Relaxed surfaces of PbO (Imma)

Miller indices refer to the conventional cell with roughly a = 8.1 Å, b = 11.3 Å, c = 7.9 Å. A slab's termination, or an adsorbate's site, needn't be the most stable one. Unless it was free, the lattice is the bulk crystal's, which may come from another functional.

A (011) slab (16 O and 16 Pb atoms), relaxed in r2SCAN:
32
Lattice="7.9404 0 0 -3.921 6.9047 0 0 0 25.718" pbc="T T F"
O 1.014 4.032 7.257
Pb -0.793 5.084 7.785
Pb 0.894 2.003 8.17
Pb 2.719 5.139 8.17
Pb 4.921 1.758 8.273
O 2.999 2.876 8.835
O -1.093 3.166 8.925
O 0.727 6.292 8.925
O 4.992 1.716 10.477
O 0.915 1.873 10.5
O 2.843 5.184 10.5
Pb 2.924 2.92 11.09
Pb -1.055 2.805 11.214
Pb 1.06 6.437 11.214
Pb -3.192 6.48 11.272
O 6.899 0.606 12.148
O -2.88 6.298 13.57
Pb 7.212 0.424 14.447
Pb 2.96 0.468 14.504
Pb 5.074 4.1 14.504
Pb 1.095 3.985 14.628
O 1.177 1.72 15.218
O 3.104 5.032 15.218
O -0.973 5.189 15.241
O 3.293 0.613 16.793
O 5.112 3.739 16.793
O 1.02 4.028 16.883
Pb -0.902 5.147 17.445
Pb 1.3 1.766 17.548
Pb 3.126 4.902 17.548
Pb 4.812 1.821 17.933
O 3.005 2.873 18.461

A (001) slab (24 O and 24 Pb atoms), relaxed in r2SCAN with the first 24 atoms held:
48
Lattice="7.9894 0 0 0 11.2525 0 0 0 26.2363" pbc="T T F"
Pb 2.144 8.439 11.022
Pb 5.846 8.439 11.022
O 3.995 1.407 11.139
O 3.995 4.219 11.139
O 3.995 7.033 11.168
O 3.995 9.846 11.168
Pb 2.144 2.813 11.285
Pb 5.846 2.813 11.285
Pb 3.995 0.123 12.983
Pb 3.995 5.504 12.983
O 1.997 1.404 13.118
O 5.992 1.404 13.118
O 1.997 4.222 13.118
O 5.992 4.222 13.118
Pb 0 0.123 13.253
Pb 0 5.504 13.253
Pb 1.851 2.813 14.951
Pb 6.138 2.813 14.951
O 0 1.407 15.097
O 0 4.219 15.097
O 0 7.033 15.068
O 0 9.846 15.068
Pb 1.851 8.439 15.214
Pb 6.138 8.439 15.214
O 0 7.071 7.114
O 0 9.807 7.114
Pb 1.779 8.439 7.29
Pb 6.211 8.439 7.29
Pb 0 5.765 8.801
Pb 0 11.113 8.801
O 1.87 6.983 9.263
O 6.12 6.983 9.263
O 1.87 9.895 9.263
O 6.12 9.895 9.263
Pb 3.995 5.765 9.351
Pb 3.995 11.113 9.351
Pb 0 5.765 16.885
Pb 0 11.113 16.885
O 2.125 6.983 16.973
O 5.864 6.983 16.973
O 2.125 9.895 16.973
O 5.864 9.895 16.973
Pb 3.995 5.765 17.435
Pb 3.995 11.113 17.435
Pb 2.216 8.439 18.946
Pb 5.773 8.439 18.946
O 3.995 7.071 19.122
O 3.995 9.807 19.122

A (031) slab (32 O and 32 Pb atoms), relaxed in r2SCAN:
64
Lattice="7.9894 0 0 -3.9947 13.0609 0 0 0 29.5475" pbc="T T F"
Pb 3.995 12.152 7.118
Pb 0 12.944 7.379
O 3.995 10.151 7.805
O -1.965 12.07 8.284
O 1.965 12.07 8.284
Pb -2.151 9.719 8.984
Pb 2.151 9.719 8.984
O 3.995 0.829 9.259
O 3.995 8.802 10.218
Pb 2.151 0.124 10.4
Pb 5.838 0.124 10.4
Pb 0 6.204 10.429
Pb 3.995 6.608 10.803
O 0 4.105 10.93
O -2.177 10.902 10.926
O 2.177 10.902 10.926
O 0 12.602 11.665
O -1.76 6.146 11.809
O 1.76 6.146 11.809
Pb 0 10.418 12.045
Pb 3.995 10.088 12.073
Pb 1.812 3.792 12.227
Pb 6.178 3.792 12.227
O 3.995 7.544 12.787
O 0 3.015 13.496
Pb -2.105 7.073 13.93
Pb 2.105 7.073 13.93
Pb 3.995 0.437 13.955
Pb 0 0.717 14.121
O 0 11.266 14.131
O 2.033 4.839 14.346
O 5.957 4.839 14.346
O 2.033 0.008 15.202
O 5.957 0.008 15.202
Pb 0 4.13 15.426
O 3.995 6.642 15.417
Pb 3.995 4.411 15.593
Pb -1.89 10.835 15.618
Pb 1.89 10.835 15.618
O 0 1.832 16.051
O 0 10.364 16.76
Pb 1.812 1.055 17.321
Pb 6.178 1.055 17.321
Pb 3.995 7.49 17.503
Pb 0 7.82 17.474
O -2.235 11.762 17.738
O 2.235 11.762 17.738
O 3.995 5.307 17.882
O 0 0.742 18.618
O -1.818 7.006 18.621
O 1.818 7.006 18.621
Pb 0 11.3 18.744
Pb 2.151 4.724 19.147
Pb 5.838 4.724 19.147
Pb 3.995 11.704 19.119
O 0 9.106 19.33
O 3.995 4.018 20.288
Pb -1.843 8.189 20.564
Pb 1.843 8.189 20.564
O 2.029 5.838 21.264
O 5.96 5.838 21.264
O 0 7.757 21.743
Pb 3.995 4.964 22.169
Pb 0 5.756 22.43
